Relaxed point defects in ZnSiO3 (R-3)

Each is one defect in a periodic cell, named by the atoms that it adds and removes. Nearby atoms may have rearranged, and its site needn't be the most stable one. Unless it was free, the lattice is the bulk crystal's, which may come from another functional.

One O vacancy (O113Si38Zn38), relaxed in r2SCAN:
189
Lattice="7.1218 9.5941 4.5914 11.8697 -1.3706 -4.5914 -4.7479 10.9647 -4.5914" pbc="T T T"
O 7.975 8.031 -8.186
O 5.317 9.625 -8.169
O 8.051 11.134 -8.186
Zn 7.121 9.594 -7.334
Zn 7.125 6.846 -6.419
Zn 4.737 10.948 -6.388
Zn 9.509 10.964 -6.404
O 8.644 4.306 -5.588
O 6.201 5.316 -5.586
O 10.948 5.315 -5.584
O 4.168 6.812 -5.581
O 8.919 6.812 -5.585
O 1.504 8.426 -5.578
O 6.262 8.42 -5.585
O 11.012 8.425 -5.583
O 3.814 9.421 -5.58
O 8.571 9.433 -5.584
O 1.791 10.925 -5.586
O 6.537 10.927 -5.59
O 11.296 10.931 -5.583
O 3.887 12.534 -5.592
O 8.634 12.533 -5.583
O 6.193 13.541 -5.597
O 10.94 13.55 -5.583
O 8.907 15.037 -5.577
Si 7.132 4.11 -4.688
Si 11.88 4.127 -4.68
Si -0.011 8.23 -4.679
Si 4.751 8.217 -4.68
Si 9.5 8.222 -4.682
Si 2.374 12.334 -4.687
Si 7.121 12.334 -4.685
Si 11.873 12.341 -4.684
Si 9.484 16.445 -4.675
Si 11.936 1.417 -4.468
Si 4.756 5.478 -4.504
Si 9.501 5.479 -4.507
Si -2.39 9.603 -4.503
Si 2.37 9.593 -4.499
Si 7.124 9.59 -4.501
Si 11.876 9.596 -4.502
Si 4.748 13.71 -4.507
Si 9.494 13.704 -4.498
Si 11.855 17.8 -4.491
O 10.4 1.148 -3.696
O 8.065 0.173 -3.591
O 7.723 2.771 -3.614
O 12.467 2.799 -3.582
O 5.684 4.264 -3.608
O 10.432 4.262 -3.607
O 3.24 5.284 -3.605
O 7.992 5.277 -3.609
O 12.735 5.295 -3.598
O 0.582 6.893 -3.597
O 5.337 6.885 -3.605
O 10.084 6.886 -3.608
O -1.453 8.391 -3.6
O 3.304 8.385 -3.602
O 8.055 8.384 -3.607
O 12.804 8.387 -3.602
O 0.862 9.395 -3.597
O 5.61 9.396 -3.61
O 10.363 9.396 -3.605
O -1.793 11.004 -3.599
O 2.962 11.002 -3.608
O 7.703 11.001 -3.61
O 12.457 11.007 -3.605
O 0.933 12.495 -3.604
O 5.674 12.497 -3.612
O 10.425 12.495 -3.605
O -1.504 13.502 -3.597
O 3.239 13.505 -3.61
O 7.979 13.505 -3.606
O 12.733 13.512 -3.607
O 5.332 15.117 -3.609
O 10.068 15.11 -3.597
O 14.821 15.126 -3.609
O 8.037 16.608 -3.595
O 12.792 16.605 -3.603
O 10.348 17.612 -3.587
Zn 4.749 2.735 -2.774
Zn 9.509 2.719 -2.777
Zn 14.266 2.742 -2.751
Zn -2.381 6.856 -2.779
Zn 2.376 6.858 -2.768
Zn 7.129 6.852 -2.769
Zn 11.864 6.861 -2.762
Zn 0.004 10.965 -2.769
Zn 4.752 10.964 -2.762
Zn 9.494 10.963 -2.767
Zn 14.252 10.966 -2.78
Zn 2.379 15.082 -2.776
Zn 7.116 15.071 -2.763
Zn 11.863 15.073 -2.771
Zn 9.494 19.192 -2.765
Zn 4.742 -0.01 -1.834
Zn 2.385 4.13 -1.843
Zn 7.127 4.115 -1.825
Zn 11.865 4.126 -1.808
Zn 0.002 8.226 -1.821
Zn 4.749 8.223 -1.818
Zn 9.495 8.228 -1.81
Zn 14.225 8.212 -1.84
Zn 2.382 12.342 -1.822
Zn 7.122 12.332 -1.813
Zn 11.877 12.332 -1.824
Zn 16.636 12.33 -1.836
Zn 0 16.457 -1.83
Zn 4.749 16.477 -1.835
Zn 9.497 16.452 -1.815
O 3.889 1.564 -0.991
O 1.47 2.603 -0.965
O 6.197 2.579 -0.995
O -0.561 4.043 -0.987
O 4.166 4.07 -0.991
O 8.917 4.073 -0.995
O 1.513 5.683 -0.985
O 6.253 5.679 -0.998
O 11.001 5.69 -0.984
O 15.747 5.676 -0.979
O 3.816 6.69 -0.992
O 8.565 6.681 -1.017
O 13.306 6.687 -0.981
O 1.796 8.189 -0.985
O 6.53 8.19 -1.005
O 11.289 8.189 -0.99
O 15.993 8.172 -0.964
O 3.887 9.8 -0.997
O 8.637 9.796 -1.002
O 13.392 9.791 -0.989
O 1.451 10.807 -0.989
O 6.198 10.805 -0.985
O 10.953 10.803 -0.993
O 15.722 10.783 -1.003
O 4.171 12.307 -0.989
O 8.924 12.305 -1.004
O 13.677 12.292 -0.998
O 1.514 13.915 -0.995
O 6.262 13.91 -0.99
O 11.013 13.906 -0.993
O 3.824 14.931 -0.995
O 8.568 14.919 -0.986
O 1.788 16.428 -0.998
O 6.534 16.414 -0.983
O 3.876 18.031 -0.988
O 6.18 19.037 -0.983
Si 2.391 1.36 -0.089
Si 4.747 5.481 -0.094
Si 9.49 5.492 -0.091
Si 2.384 9.597 -0.091
Si 7.129 9.587 -0.053
Si 11.874 9.594 -0.089
Si 16.601 9.565 -0.077
Si 4.75 13.717 -0.093
Si 9.498 13.706 -0.095
Si 2.365 17.842 -0.103
Si 4.753 2.74 0.088
Si 2.381 6.861 0.098
Si 7.122 6.859 0.072
Si 11.854 6.86 0.105
Si 4.756 10.968 0.089
Si 9.5 10.963 0.079
Si 14.25 10.963 0.082
Si 2.376 15.09 0.084
Si 7.123 15.078 0.095
O 7.699 8.24 0.947
O 5.334 4.147 0.985
O 3.303 5.646 0.993
O 8.046 5.643 0.976
O 5.61 6.646 0.98
O 10.335 6.681 0.993
O 2.98 8.266 0.992
O 12.454 8.264 0.997
O 5.674 9.777 0.991
O 10.431 9.758 0.988
O 3.24 10.771 0.985
O 8.007 10.771 0.963
O 12.742 10.768 0.984
O 5.336 12.382 0.993
O 10.083 12.376 0.983
O 3.304 13.875 0.984
O 8.048 13.858 0.99
O 5.613 14.88 0.995
Zn 4.808 8.238 1.827
Zn 7.138 12.294 1.821
Zn 9.401 8.29 1.855
Zn 6.834 10.043 3.205
O 6.183 8.115 3.612
O 8.857 9.579 3.613

One O vacancy (O113Si38Zn38, charge +1, atomic moments summing to 0.5 μB), loosely relaxed in r2SCAN:
189
Lattice="7.1218 9.5941 4.5914 11.8697 -1.3706 -4.5914 -4.7479 10.9647 -4.5914" pbc="T T T"
O 7.976 8.037 -8.191
O 5.318 9.644 -8.185
O 8.037 11.139 -8.212
Zn 7.124 9.599 -7.342
Zn 7.127 6.851 -6.413
Zn 9.512 10.965 -6.395
Zn 4.728 10.94 -6.317
O 8.644 4.306 -5.583
O 6.199 5.322 -5.58
O 10.946 5.325 -5.583
O 4.17 6.816 -5.575
O 8.919 6.817 -5.583
O 1.506 8.426 -5.575
O 6.258 8.427 -5.583
O 11.01 8.432 -5.581
O 3.807 9.415 -5.575
O 8.567 9.436 -5.585
O 1.786 10.926 -5.574
O 6.542 10.933 -5.599
O 11.296 10.937 -5.58
O 3.881 12.543 -5.597
O 8.635 12.539 -5.585
O 6.185 13.537 -5.617
O 10.944 13.556 -5.581
O 8.915 15.047 -5.58
Si 7.131 4.119 -4.682
Si 11.88 4.154 -4.681
Si -0.01 8.229 -4.678
Si 4.751 8.218 -4.671
Si 9.499 8.226 -4.681
Si 2.364 12.339 -4.68
Si 7.123 12.341 -4.687
Si 11.876 12.345 -4.679
Si 9.49 16.458 -4.677
Si 4.755 5.483 -4.497
Si 9.496 5.484 -4.503
Si -2.385 9.595 -4.503
Si 2.368 9.594 -4.485
Si 7.124 9.592 -4.497
Si 11.873 9.602 -4.499
Si 4.743 13.717 -4.508
Si 9.495 13.714 -4.494
Si 11.869 17.805 -4.5
Si 11.985 1.478 -4.436
O 10.423 1.114 -3.809
O 7.721 2.773 -3.605
O 12.487 2.825 -3.56
O 5.686 4.273 -3.601
O 10.433 4.258 -3.61
O 3.24 5.288 -3.6
O 7.993 5.281 -3.602
O 12.736 5.308 -3.603
O 0.583 6.897 -3.598
O 5.339 6.892 -3.598
O 10.082 6.889 -3.604
O -1.452 8.392 -3.6
O 3.305 8.39 -3.589
O 8.052 8.387 -3.603
O 12.802 8.395 -3.599
O 0.859 9.398 -3.594
O 5.61 9.405 -3.606
O 10.359 9.4 -3.602
O -1.8 11.005 -3.601
O 2.962 11.008 -3.603
O 7.7 11.007 -3.61
O 12.452 11.011 -3.598
O 0.921 12.5 -3.603
O 5.671 12.5 -3.621
O 10.423 12.504 -3.603
O -1.524 13.509 -3.606
O 3.235 13.509 -3.609
O 7.977 13.515 -3.612
O 12.734 13.515 -3.601
O 5.336 15.116 -3.612
O 10.076 15.124 -3.598
O 14.823 15.127 -3.601
O 8.046 16.618 -3.597
O 12.796 16.615 -3.606
O 10.358 17.631 -3.602
O 8.02 0.182 -3.541
Zn 9.51 2.715 -2.777
Zn 4.74 2.753 -2.766
Zn -2.378 6.857 -2.773
Zn 2.375 6.863 -2.768
Zn 7.132 6.853 -2.763
Zn 11.864 6.87 -2.762
Zn -0.001 10.968 -2.765
Zn 4.75 10.97 -2.755
Zn 9.491 10.972 -2.771
Zn 14.244 10.973 -2.78
Zn 2.373 15.085 -2.773
Zn 7.119 15.083 -2.764
Zn 11.868 15.082 -2.765
Zn 14.303 2.762 -2.723
Zn 9.46 19.161 -2.731
Zn 4.739 0.001 -1.826
Zn 2.384 4.138 -1.846
Zn 7.12 4.118 -1.818
Zn 11.869 4.139 -1.799
Zn 0.002 8.236 -1.823
Zn 4.75 8.226 -1.82
Zn 9.497 8.234 -1.818
Zn 14.226 8.225 -1.845
Zn 2.385 12.346 -1.819
Zn 7.116 12.337 -1.82
Zn 11.868 12.341 -1.826
Zn 16.628 12.325 -1.815
Zn 9.501 16.446 -1.812
Zn 0.011 16.462 -1.821
Zn 4.744 16.464 -1.828
O 3.877 1.572 -0.993
O 1.426 2.582 -0.991
O 6.187 2.58 -0.993
O -0.547 4.051 -0.986
O 4.158 4.076 -0.99
O 8.912 4.08 -0.994
O 1.515 5.687 -0.981
O 6.257 5.687 -0.992
O 11.001 5.696 -0.988
O 15.752 5.698 -0.993
O 3.821 6.696 -0.99
O 8.565 6.696 -0.996
O 13.313 6.701 -0.984
O 1.797 8.196 -0.988
O 6.533 8.195 -0.987
O 11.287 8.194 -0.989
O 16.026 8.21 -0.974
O 3.894 9.801 -0.981
O 8.632 9.801 -0.993
O 13.385 9.795 -0.974
O 1.452 10.814 -0.987
O 6.197 10.808 -0.97
O 10.943 10.809 -0.991
O 15.7 10.775 -0.977
O 4.174 12.308 -0.973
O 8.913 12.305 -0.994
O 13.668 12.301 -0.991
O 1.516 13.917 -0.99
O 6.261 13.907 -0.98
O 11.012 13.909 -0.989
O 3.824 14.927 -0.985
O 8.567 14.919 -0.991
O 1.793 16.426 -0.992
O 6.533 16.415 -0.985
O 3.878 18.029 -0.99
O 6.183 19.036 -0.986
Si 2.386 1.355 -0.09
Si 4.75 5.486 -0.092
Si 9.491 5.491 -0.09
Si 2.379 9.605 -0.091
Si 7.13 9.591 -0.077
Si 11.862 9.599 -0.086
Si 4.75 13.721 -0.082
Si 9.499 13.712 -0.097
Si 2.374 17.834 -0.095
Si 16.48 9.557 0.002
Si 4.745 2.745 0.09
Si 2.384 6.869 0.094
Si 7.124 6.861 0.088
Si 11.861 6.863 0.098
Si 4.752 10.972 0.101
Si 9.5 10.97 0.083
Si 14.212 10.985 0.094
Si 2.376 15.09 0.091
Si 7.123 15.086 0.092
O 5.327 4.15 0.988
O 8.05 5.647 0.987
O 3.308 5.659 0.993
O 5.616 6.648 0.99
O 10.348 6.667 0.993
O 2.966 8.275 0.995
O 7.698 8.261 0.983
O 12.444 8.27 0.996
O 5.681 9.769 1.018
O 10.421 9.763 0.989
O 3.239 10.774 0.997
O 7.995 10.769 0.985
O 12.72 10.779 0.993
O 5.336 12.377 1.018
O 10.075 12.38 0.99
O 3.306 13.878 0.996
O 8.057 13.878 0.992
O 5.617 14.88 1.002
Zn 4.767 8.212 1.806
Zn 9.461 8.249 1.828
Zn 7.149 12.342 1.794
Zn 7.016 9.774 2.858
O 6.189 8.102 3.604
O 8.879 9.572 3.602

One O vacancy (O47Si16Zn16, charge +2), relaxed in HSE06:
79
Lattice="-4.7479 -8.2235 0 -9.4957 0 0 -4.7479 -2.7412 -9.1828" pbc="T T T"
Si -9.459 -8.254 -9.076
Si -14.209 -8.237 -9.113
Si -7.085 -4.115 -9.123
Si -11.843 -4.133 -9.05
O -13.254 -9.413 -8.198
O -8.526 -9.449 -8.157
O -15.704 -8.458 -8.197
O -10.963 -8.44 -8.197
O -13.658 -6.825 -8.215
O -8.835 -6.834 -8.228
O -6.171 -5.328 -8.234
O -13.367 -4.336 -8.182
O -8.598 -4.345 -8.224
O -6.518 -2.718 -8.212
O -10.885 -5.339 -8.144
O -11.25 -2.744 -8.124
Zn -9.41 -2.724 -7.485
Zn -11.883 -6.892 -7.401
Zn -7.014 -6.895 -7.375
Zn -4.743 -2.746 -7.374
Zn -9.395 -5.71 -6.604
Zn -16.638 -9.613 -6.357
Zn -11.898 -9.573 -6.435
Zn -14.253 -5.43 -6.443
O -14.797 -9.609 -5.586
O -10.134 -9.602 -5.569
O -12.75 -7.973 -5.595
O -8.02 -8.015 -5.577
O -15.21 -6.969 -5.603
O -10.447 -6.967 -5.561
O -7.77 -5.511 -5.573
O -12.435 -5.446 -5.575
O -5.682 -3.892 -5.572
O -12.877 -2.934 -5.558
O -8.197 -2.947 -5.647
Si -9.527 -8.204 -4.667
Si -14.269 -8.145 -4.705
Si -7.175 -4.133 -4.682
Si -7.169 -6.85 -4.504
Si -11.885 -6.838 -4.496
Si -12.136 -4.146 -4.532
Si -4.856 -2.698 -4.505
Si -9.381 -2.572 -4.433
O -10.948 -3.041 -3.988
O -6.214 -8.064 -3.637
O -10.967 -8.03 -3.605
O -13.413 -7.002 -3.633
O -8.663 -7.049 -3.593
O -11.36 -5.407 -3.569
O -6.599 -5.437 -3.607
O -8.621 -3.908 -3.637
O -6.354 -2.912 -3.623
O -4.198 -1.33 -3.603
O -8.893 -1.249 -3.559
O -3.942 -3.905 -3.516
Zn -9.519 -5.465 -2.777
Zn -2.381 -1.385 -2.796
Zn -4.835 -5.517 -2.719
Zn -7.071 -1.325 -2.683
Zn -14.203 -8.23 -1.785
Zn -9.459 -8.219 -1.817
Zn -7.105 -4.112 -1.804
Zn -11.875 -4.185 -1.66
O -7.671 -8.269 -0.997
O -10.333 -6.675 -0.973
O -5.58 -6.66 -0.994
O -12.786 -5.706 -0.961
O -8.024 -5.656 -0.999
O -10.045 -4.162 -1.023
O -5.303 -4.166 -0.977
O -7.95 -2.547 -0.968
O -3.209 -2.537 -1.045
O -10.405 -1.564 -1.042
O -5.658 -1.543 -0.965
O -12.414 -8.283 -0.934
Si -7.086 -6.859 -0.107
Si -9.47 -2.753 -0.105
Si -4.714 -2.754 -0.131
Si -11.832 -6.88 -0.049

One O vacancy (O47Si16Zn16, charge +1, atomic moments summing to 0.5 μB), relaxed in HSE06:
79
Lattice="-4.7479 -8.2235 0 -9.4957 0 0 -4.7479 -2.7412 -9.1828" pbc="T T T"
Si -14.238 -8.233 -9.091
Si -9.488 -8.233 -9.085
Si -11.86 -4.117 -9.078
Si -7.109 -4.118 -9.121
O -13.3 -9.437 -8.199
O -8.558 -9.44 -8.183
O -15.75 -8.421 -8.193
O -11 -8.444 -8.2
O -13.653 -6.822 -8.209
O -8.907 -6.829 -8.222
O -10.927 -5.318 -8.175
O -6.184 -5.33 -8.226
O -13.381 -4.322 -8.2
O -8.607 -4.325 -8.227
O -11.279 -2.714 -8.165
O -6.531 -2.717 -8.217
Zn -11.848 -6.867 -7.388
Zn -7.159 -6.837 -7.353
Zn -9.458 -2.755 -7.401
Zn -4.749 -2.748 -7.376
Zn -14.262 -5.481 -6.458
Zn -16.61 -9.605 -6.399
Zn -11.868 -9.57 -6.445
Zn -9.61 -5.307 -6.309
O -14.787 -9.65 -5.582
O -10.09 -9.62 -5.582
O -12.741 -8.005 -5.584
O -7.991 -8.028 -5.58
O -15.186 -7.004 -5.589
O -10.436 -6.984 -5.583
O -12.463 -5.492 -5.57
O -7.734 -5.514 -5.591
O -5.623 -3.909 -5.576
O -12.81 -2.935 -5.57
O -8.078 -2.903 -5.593
Si -14.25 -8.178 -4.687
Si -9.5 -8.208 -4.687
Si -7.125 -4.134 -4.686
Si -12.033 -4.152 -4.586
Si -11.87 -6.86 -4.507
Si -7.141 -6.858 -4.513
Si -4.794 -2.716 -4.507
Si -9.38 -2.627 -4.449
O -10.945 -3.008 -3.846
O -6.195 -8.074 -3.624
O -10.942 -8.05 -3.612
O -8.642 -7.051 -3.609
O -13.386 -7.029 -3.616
O -11.313 -5.429 -3.602
O -6.563 -5.449 -3.613
O -8.589 -3.935 -3.636
O -3.868 -3.924 -3.551
O -6.292 -2.938 -3.614
O -8.887 -1.283 -3.569
O -4.17 -1.336 -3.612
Zn -9.499 -5.48 -2.76
Zn -2.363 -1.405 -2.797
Zn -4.793 -5.505 -2.736
Zn -7.069 -1.352 -2.715
Zn -14.227 -8.223 -1.794
Zn -9.477 -8.224 -1.809
Zn -7.115 -4.116 -1.798
Zn -11.882 -4.157 -1.7
O -12.435 -8.27 -0.966
O -7.686 -8.265 -1.005
O -10.356 -6.659 -0.978
O -5.605 -6.652 -0.996
O -12.805 -5.684 -0.984
O -8.05 -5.655 -0.995
O -10.061 -4.158 -1.01
O -5.327 -4.157 -0.988
O -7.974 -2.543 -0.987
O -3.231 -2.543 -1.023
O -10.422 -1.558 -1.033
O -5.672 -1.54 -0.976
Si -11.86 -6.862 -0.066
Si -7.115 -6.863 -0.104
Si -4.735 -2.755 -0.08
Si -9.486 -2.749 -0.101

One O vacancy (O47Si16Zn16), relaxed in HSE06:
79
Lattice="-4.7479 -8.2235 0 -9.4957 0 0 -4.7479 -2.7412 -9.1828" pbc="T T T"
Si -14.249 -8.226 -9.074
Si -9.499 -8.227 -9.113
Si -11.862 -4.114 -9.101
Si -7.12 -4.118 -9.119
O -8.923 -6.841 -8.253
O -13.319 -9.447 -8.195
O -8.57 -9.438 -8.208
O -15.771 -8.406 -8.191
O -11.011 -8.438 -8.207
O -13.642 -6.819 -8.2
O -10.943 -5.305 -8.21
O -6.187 -5.327 -8.214
O -13.379 -4.317 -8.211
O -8.608 -4.314 -8.239
O -11.285 -2.703 -8.193
O -6.537 -2.712 -8.215
Zn -11.802 -6.836 -7.362
Zn -9.481 -2.791 -7.371
Zn -4.746 -2.749 -7.381
Zn -7.229 -6.791 -7.333
Zn -14.26 -5.512 -6.456
Zn -16.603 -9.584 -6.432
Zn -11.862 -9.578 -6.445
Zn -9.769 -5.071 -5.972
O -14.804 -9.674 -5.584
O -10.069 -9.628 -5.596
O -12.742 -8.033 -5.572
O -7.989 -8.022 -5.586
O -15.183 -7.027 -5.582
O -10.436 -6.983 -5.577
O -12.487 -5.539 -5.563
O -7.741 -5.509 -5.578
O -5.596 -3.92 -5.59
O -12.771 -2.922 -5.597
O -8.027 -2.891 -5.563
Si -14.25 -8.217 -4.679
Si -9.498 -8.212 -4.696
Si -11.892 -4.143 -4.673
Si -7.098 -4.13 -4.687
Si -11.879 -6.875 -4.501
Si -7.135 -6.857 -4.515
Si -9.426 -2.699 -4.477
Si -4.741 -2.737 -4.52
O -10.959 -2.976 -3.71
O -10.939 -8.071 -3.612
O -6.199 -8.08 -3.621
O -13.388 -7.062 -3.599
O -8.638 -7.056 -3.608
O -11.299 -5.458 -3.592
O -6.538 -5.457 -3.616
O -8.561 -3.949 -3.608
O -3.803 -3.937 -3.607
O -6.245 -2.955 -3.619
O -8.902 -1.322 -3.589
O -4.157 -1.337 -3.627
Zn -4.75 -5.477 -2.774
Zn -7.088 -1.385 -2.753
Zn -2.367 -1.402 -2.787
Zn -9.495 -5.49 -2.741
Zn -14.235 -8.219 -1.809
Zn -9.489 -8.228 -1.813
Zn -11.881 -4.137 -1.774
Zn -7.122 -4.12 -1.802
O -12.441 -8.265 -0.986
O -7.692 -8.259 -1.009
O -10.36 -6.651 -0.979
O -5.618 -6.652 -1.001
O -12.807 -5.675 -1.011
O -8.061 -5.654 -0.988
O -10.071 -4.155 -0.993
O -5.336 -4.154 -1.012
O -7.987 -2.539 -1.003
O -3.233 -2.546 -1.019
O -10.423 -1.546 -1.014
O -5.675 -1.537 -0.997
Si -11.87 -6.853 -0.083
Si -7.126 -6.861 -0.098
Si -4.742 -2.75 -0.063
Si -9.49 -2.747 -0.096

One O vacancy (O47Si16Zn16, charge -1, atomic moments summing to 0.7 μB), relaxed in HSE06:
79
Lattice="-4.7479 -8.2235 0 -9.4957 0 0 -4.7479 -2.7412 -9.1828" pbc="T T T"
Si -7.091 -4.146 -9.161
Si -14.241 -8.256 -9.059
Si -9.496 -8.249 -9.121
Si -11.857 -4.129 -9.124
O -8.919 -6.859 -8.283
O -8.567 -4.351 -8.343
O -13.318 -9.491 -8.191
O -8.574 -9.455 -8.213
O -15.773 -8.423 -8.182
O -11.012 -8.447 -8.209
O -13.623 -6.848 -8.189
O -6.175 -5.357 -8.218
O -10.93 -5.32 -8.25
O -13.367 -4.339 -8.213
O -11.299 -2.718 -8.231
O -6.524 -2.739 -8.233
Zn -9.48 -2.904 -7.362
Zn -4.737 -2.764 -7.372
Zn -11.775 -6.825 -7.335
Zn -7.26 -6.776 -7.313
Zn -11.893 -9.565 -6.455
Zn -16.568 -9.576 -6.438
Zn -14.278 -5.511 -6.449
Zn -9.857 -4.909 -5.956
O -10.087 -9.601 -5.601
O -7.996 -7.999 -5.595
O -15.194 -7.012 -5.565
O -10.45 -6.939 -5.568
O -7.731 -5.484 -5.556
O -5.596 -3.904 -5.588
O -12.789 -2.886 -5.615
O -14.816 -9.623 -5.524
O -12.753 -8.031 -5.545
O -12.537 -5.562 -5.541
O -7.956 -2.818 -5.458
Si -14.265 -8.2 -4.651
Si -9.511 -8.187 -4.71
Si -11.878 -4.138 -4.675
Si -7.091 -4.107 -4.665
Si -11.9 -6.862 -4.484
Si -7.144 -6.831 -4.508
Si -9.424 -2.673 -4.467
Si -4.737 -2.716 -4.532
O -10.954 -2.953 -3.667
O -10.943 -8.06 -3.617
O -6.22 -8.051 -3.601
O -13.409 -7.055 -3.577
O -8.649 -7.04 -3.609
O -6.539 -5.44 -3.59
O -8.569 -3.946 -3.59
O -3.802 -3.915 -3.63
O -6.213 -2.957 -3.589
O -4.166 -1.31 -3.641
O -11.353 -5.479 -3.517
O -8.91 -1.299 -3.543
Zn -9.517 -5.484 -2.755
Zn -4.736 -5.444 -2.78
Zn -7.08 -1.385 -2.773
Zn -2.38 -1.405 -2.811
Zn -14.243 -8.233 -1.818
Zn -9.476 -8.231 -1.819
Zn -11.851 -4.174 -1.795
Zn -7.13 -4.146 -1.801
O -3.207 -2.58 -1.092
O -12.444 -8.285 -1.013
O -7.666 -8.275 -1.042
O -10.356 -6.667 -0.975
O -5.616 -6.669 -0.996
O -12.802 -5.698 -1.01
O -8.057 -5.682 -0.978
O -10.053 -4.183 -0.979
O -5.327 -4.179 -1.039
O -7.982 -2.565 -1.004
O -10.397 -1.571 -1.004
O -5.669 -1.552 -1.033
Si -11.871 -6.876 -0.089
Si -7.12 -6.887 -0.097
Si -9.473 -2.776 -0.086
Si -4.722 -2.769 -0.106

One O vacancy (O47Si16Zn16, charge -2), relaxed in HSE06:
79
Lattice="-4.7479 -8.2235 0 -9.4957 0 0 -4.7479 -2.7412 -9.1828" pbc="T T T"
Si -14.236 -8.25 -9.082
Si -9.489 -8.241 -9.119
Si -11.836 -4.111 -9.119
O -8.541 -4.347 -8.353
O -8.913 -6.85 -8.28
O -13.306 -9.479 -8.196
O -8.571 -9.445 -8.207
O -15.766 -8.4 -8.191
O -11.01 -8.426 -8.201
O -13.609 -6.846 -8.204
O -6.16 -5.356 -8.228
O -10.907 -5.294 -8.214
O -13.349 -4.34 -8.219
O -11.279 -2.705 -8.218
O -6.499 -2.736 -8.243
Zn -4.718 -2.769 -7.351
Zn -11.773 -6.782 -7.276
Zn -7.283 -6.749 -7.279
Zn -9.398 -2.865 -7.313
Zn -11.851 -9.503 -6.47
Zn -14.346 -5.528 -6.468
Zn -16.574 -9.589 -6.43
Zn -10.04 -4.705 -6.002
O -12.846 -2.885 -5.651
O -10.081 -9.605 -5.579
O -8.013 -7.999 -5.594
O -7.715 -5.483 -5.561
O -5.589 -3.919 -5.57
O -14.84 -9.539 -5.539
O -12.774 -8.074 -5.485
O -15.213 -7.01 -5.53
O -10.499 -6.992 -5.546
O -12.696 -5.678 -5.477
O -7.801 -2.722 -5.406
Si -9.526 -8.195 -4.701
Si -11.905 -4.228 -4.746
Si -7.084 -4.101 -4.667
Si -14.29 -8.203 -4.617
Si -9.403 -2.678 -4.621
Si -7.159 -6.827 -4.504
Si -4.73 -2.723 -4.527
Si -11.931 -6.909 -4.449
O -10.932 -2.992 -3.759
O -10.947 -8.098 -3.574
O -6.255 -8.053 -3.58
O -8.669 -7.034 -3.612
O -6.548 -5.446 -3.57
O -8.559 -3.949 -3.647
O -3.786 -3.923 -3.637
O -8.949 -1.335 -3.554
O -4.147 -1.316 -3.635
O -13.438 -7.104 -3.506
O -11.4 -5.552 -3.467
O -6.173 -2.985 -3.543
Zn -2.335 -1.475 -2.872
Zn -9.542 -5.45 -2.84
Zn -4.733 -5.439 -2.794
Zn -7.118 -1.43 -2.807
Zn -14.228 -8.229 -1.821
Zn -9.468 -8.229 -1.836
Zn -11.843 -4.186 -1.837
Zn -7.122 -4.16 -1.816
O -3.187 -2.584 -1.105
O -12.435 -8.278 -0.994
O -7.66 -8.266 -1.036
O -10.347 -6.67 -0.967
O -5.608 -6.66 -0.984
O -12.798 -5.689 -0.998
O -8.047 -5.681 -0.982
O -10.041 -4.175 -0.999
O -5.322 -4.168 -1.026
O -7.955 -2.565 -1.002
O -10.379 -1.571 -1.012
O -5.65 -1.548 -1.016
Si -11.859 -6.865 -0.075
Si -7.111 -6.881 -0.097
Si -9.452 -2.775 -0.094
Si -4.703 -2.759 -0.103
Si -2.329 -1.396 0.001

F in place of one O atom (FO47Si16Zn16, charge -1), loosely relaxed in r2SCAN:
80
Lattice="-4.7479 -8.2235 0 -9.4957 0 0 -4.7479 -2.7412 -9.1828" pbc="T T T"
Si -14.215 -8.247 -9.083
Si -9.482 -8.247 -9.107
Si -11.833 -4.126 -9.135
Si -7.101 -4.123 -9.139
O -8.899 -6.856 -8.257
O -10.943 -5.361 -8.296
O -8.584 -4.333 -8.272
O -11.235 -2.702 -8.257
O -13.308 -9.485 -8.188
O -8.547 -9.457 -8.2
O -15.747 -8.41 -8.212
O -10.996 -8.442 -8.186
O -13.614 -6.832 -8.205
O -6.161 -5.344 -8.218
O -13.357 -4.315 -8.226
O -6.495 -2.736 -8.216
Zn -7.204 -6.827 -7.356
Zn -11.782 -6.81 -7.327
Zn -9.464 -2.868 -7.295
Zn -4.719 -2.768 -7.329
Zn -11.859 -9.531 -6.472
Zn -14.364 -5.521 -6.47
Zn -16.604 -9.568 -6.427
F -11.34 -4.094 -6.229
Zn -9.512 -5.07 -5.894
O -14.794 -9.662 -5.656
O -8.011 -7.987 -5.601
O -15.173 -7.077 -5.574
O -10.471 -6.887 -5.584
O -7.583 -5.503 -5.594
O -10.134 -9.526 -5.529
O -12.742 -8.035 -5.544
O -5.559 -3.881 -5.54
O -12.934 -2.756 -5.52
O -7.815 -2.805 -5.482
O -12.752 -5.59 -5.398
Si -14.258 -8.282 -4.679
Si -9.52 -8.132 -4.689
Si -12.084 -4.108 -4.709
Si -7.021 -4.102 -4.639
Si -9.379 -2.823 -4.617
Si -11.949 -6.85 -4.471
Si -7.099 -6.855 -4.511
Si -4.792 -2.627 -4.455
O -10.978 -3.016 -3.848
O -6.231 -8.117 -3.621
O -10.954 -8 -3.594
O -8.636 -6.975 -3.638
O -6.475 -5.47 -3.591
O -11.332 -5.41 -3.634
O -8.461 -3.964 -3.55
O -8.942 -1.392 -3.629
O -4.176 -1.241 -3.56
O -13.42 -7.136 -3.514
O -3.842 -3.862 -3.532
O -6.213 -2.92 -3.526
Zn -4.715 -5.475 -2.763
Zn -9.524 -5.443 -2.774
Zn -2.336 -1.489 -2.846
Zn -7.148 -1.343 -2.798
Zn -14.241 -8.229 -1.825
Zn -9.458 -8.243 -1.824
Zn -11.86 -4.158 -1.809
Zn -7.11 -4.126 -1.8
O -12.433 -8.277 -1.02
O -7.671 -8.263 -1.012
O -10.332 -6.65 -1.018
O -5.598 -6.675 -0.979
O -12.78 -5.69 -1.012
O -8.026 -5.664 -0.972
O -10.052 -4.162 -1.009
O -5.309 -4.187 -1.029
O -3.204 -2.57 -1.043
O -7.98 -2.541 -1.028
O -10.409 -1.564 -1.033
O -5.645 -1.545 -1.03
Si -11.838 -6.875 -0.104
Si -7.108 -6.88 -0.088
Si -9.459 -2.754 -0.11
Si -4.731 -2.768 -0.092
